Relaxed structures: F-43m BeSe(100) on I41/a CaWO4(001)

2 cells of BeSe(100) on 1 of CaWO4(001), with [001] along [100]; the film is strained by +1.3% and +1.3% in the plane and −1.0% along its normal. The learned potential PET-MAD placed the film on the substrate, for up to three pairs of terminations. DFT then relaxed up to 6 Å on each side of the interface, with the rest of the substrate held and the rest of the film rigid, and the same atoms of each slab alone.

The interface (14 Be, 7 Ca, 28 O, 14 Se and 7 W atoms), relaxed in r2SCAN+rVV10:
70
Lattice="5.2217 0 0 0 5.2217 0 0 0 50.4" pbc="T T F"
O 4.329 1.166 7.161
O 0.888 4.069 7.16
W 5.217 0.004 8.145
Ca 2.607 2.612 8.169
O 1.287 0.911 9.047
O 3.929 4.314 9.045
O 3.968 1.751 9.959
O 1.252 3.473 9.961
Ca 2.609 0.001 10.9
W 5.221 2.611 10.908
O 0.816 1.363 11.887
O 4.404 3.86 11.887
O 3.429 1.351 12.772
O 1.793 3.87 12.772
Ca 0 0 13.75
W 2.611 2.611 13.75
O 1.351 1.793 14.728
O 3.87 3.429 14.728
O 3.87 0.818 15.587
O 1.351 4.404 15.587
W 2.611 0 16.565
Ca 0 2.611 16.565
O 1.793 1.26 17.543
O 3.429 3.962 17.543
O 4.404 1.26 18.401
O 0.818 3.962 18.401
W 0 0 19.379
Ca 2.611 2.611 19.379
O 1.26 0.818 20.357
O 3.962 4.404 20.357
O 3.914 1.79 21.219
O 1.312 3.427 21.221
W 0.004 2.605 22.136
Ca 2.615 5.218 22.246
O 0.747 1.326 23.121
O 4.484 3.884 23.123
O 3.315 1.335 24.244
O 1.926 3.876 24.253
Ca 0.003 5.21 25.011
W 2.622 2.603 25.279
O 1.101 1.779 25.906
O 4.157 3.398 25.913
Be 0.02 2.586 26.843
Se 3.865 1.18 27.768
Se 1.416 3.975 27.768
Be 2.641 2.577 29.047
Be 0.029 5.193 29.063
Se 1.329 1.282 30.329
Se 3.957 3.872 30.327
Be 0.032 2.577 31.609
Be 2.643 5.188 31.596
Se 3.949 1.272 32.873
Se 1.338 3.882 32.873
Be 2.643 2.577 34.149
Be 0.032 5.188 34.149
Se 1.338 1.272 35.425
Se 3.949 3.882 35.425
Be 0.032 2.577 36.701
Be 2.643 5.188 36.701
Se 3.949 1.272 37.977
Se 1.338 3.882 37.977
Be 2.644 2.577 39.239
Be 0.033 5.189 39.247
Se 1.343 1.276 40.511
Se 3.947 3.878 40.511
Be 0.033 2.575 41.808
Be 2.643 5.187 41.806
Se 4.054 1.163 43.128
Se 1.228 3.991 43.127
Be 2.644 2.581 43.188

The strained slab of F-43m BeSe(100) alone (14 Be and 14 Se atoms), relaxed in r2SCAN+rVV10:
28
Lattice="5.2217 0 0 0 5.2217 0 0 0 28.8" pbc="T T F"
Be 0.048 2.565 6.646
Se 3.853 1.153 6.688
Se 1.459 3.982 6.685
Be 2.652 2.567 8.003
Be 0.042 5.175 8.005
Se 1.343 1.265 9.303
Se 3.963 3.865 9.304
Be 0.042 2.565 10.578
Be 2.652 5.176 10.568
Se 3.959 1.258 11.839
Se 1.348 3.869 11.839
Be 2.654 2.563 13.115
Be 0.043 5.174 13.115
Se 1.348 1.258 14.391
Se 3.959 3.869 14.391
Be 0.043 2.563 15.667
Be 2.654 5.174 15.667
Se 3.959 1.258 16.943
Se 1.348 3.869 16.943
Be 2.655 2.563 18.205
Be 0.044 5.175 18.214
Se 1.354 1.262 19.477
Se 3.958 3.864 19.477
Be 0.044 2.562 20.775
Be 2.654 5.174 20.773
Se 4.065 1.15 22.094
Se 1.239 3.978 22.093
Be 2.655 2.567 22.154

The interface (14 Be, 7 Ca, 28 O, 14 Se and 7 W atoms), relaxed in r2SCAN+rVV10:
70
Lattice="5.2217 0 0 0 5.2217 0 0 0 50.4" pbc="T T F"
O 4.329 1.166 6.678
O 0.888 4.069 6.678
W 5.217 0.004 7.663
Ca 2.607 2.612 7.687
O 1.287 0.911 8.565
O 3.929 4.314 8.562
O 3.968 1.751 9.476
O 1.252 3.473 9.479
Ca 2.609 0.001 10.417
W 5.221 2.611 10.425
O 0.816 1.363 11.404
O 4.404 3.86 11.405
O 3.429 1.351 12.29
O 1.793 3.87 12.29
Ca 0 0 13.268
W 2.611 2.611 13.268
O 1.351 1.793 14.246
O 3.87 3.429 14.246
O 3.87 0.818 15.104
O 1.351 4.404 15.104
W 2.611 0 16.082
Ca 0 2.611 16.082
O 1.793 1.26 17.06
O 3.429 3.962 17.06
O 4.404 1.26 17.919
O 0.818 3.962 17.919
W 0 0 18.897
Ca 2.611 2.611 18.897
O 1.26 0.818 19.875
O 3.962 4.404 19.875
O 1.257 3.398 20.729
O 4.006 1.797 20.789
Ca 2.589 0.08 21.715
W 0.006 2.66 21.763
O 4.385 4.001 22.578
O 0.827 1.47 22.859
O 1.766 3.935 23.403
O 3.417 1.528 23.619
W 2.317 2.649 24.541
Ca 5.005 5.053 24.455
O 0.675 2.928 25.513
O 3.443 3.509 25.671
Se 1.924 0.624 26.06
Be 0.716 2.155 26.895
Be 3.163 4.396 27.014
Se 4.511 0.673 28.193
Se 1.881 3.287 28.404
Be 3.203 1.925 29.565
Be 0.572 4.645 29.571
Se 4.5 3.281 30.827
Se 1.89 0.674 30.86
Be 0.584 1.978 32.115
Be 3.195 4.588 32.115
Se 4.5 0.672 33.391
Se 1.89 3.283 33.391
Be 3.195 1.978 34.667
Be 0.584 4.588 34.667
Se 1.89 0.672 35.943
Se 4.5 3.283 35.943
Be 0.584 1.978 37.219
Be 3.195 4.588 37.219
Se 4.501 0.672 38.493
Se 1.89 3.283 38.473
Be 3.176 1.997 39.749
Be 0.603 4.569 39.75
Se 1.89 0.673 41.035
Se 4.501 3.283 41.035
Be 0.239 1.633 42.173
Be 3.538 4.93 42.172
Se 4.492 0.678 43.713

The strained slab of F-43m BeSe(100) alone (14 Be and 14 Se atoms), relaxed in r2SCAN+rVV10:
28
Lattice="5.2217 0 0 0 5.2217 0 0 0 32" pbc="T T F"
Se 1.892 0.678 6.94
Be 0.925 1.646 8.465
Be 2.86 4.933 8.465
Se 4.503 0.679 9.619
Se 1.892 3.289 9.619
Be 3.217 2.003 10.91
Be 0.568 4.575 10.91
Se 1.892 0.678 12.169
Se 4.503 3.289 12.189
Be 0.586 1.983 13.448
Be 3.197 4.594 13.448
Se 4.502 0.678 14.724
Se 1.891 3.289 14.724
Be 3.197 1.983 16
Be 0.586 4.594 16
Se 1.891 0.678 17.276
Se 4.502 3.289 17.276
Be 0.586 1.983 18.552
Be 3.197 4.594 18.552
Se 4.503 0.678 19.827
Se 1.891 3.289 19.807
Be 3.178 2.002 21.083
Be 0.605 4.575 21.083
Se 1.892 0.678 22.369
Se 4.503 3.288 22.369
Be 0.241 1.638 23.507
Be 3.539 4.936 23.505
Se 4.494 0.683 25.046
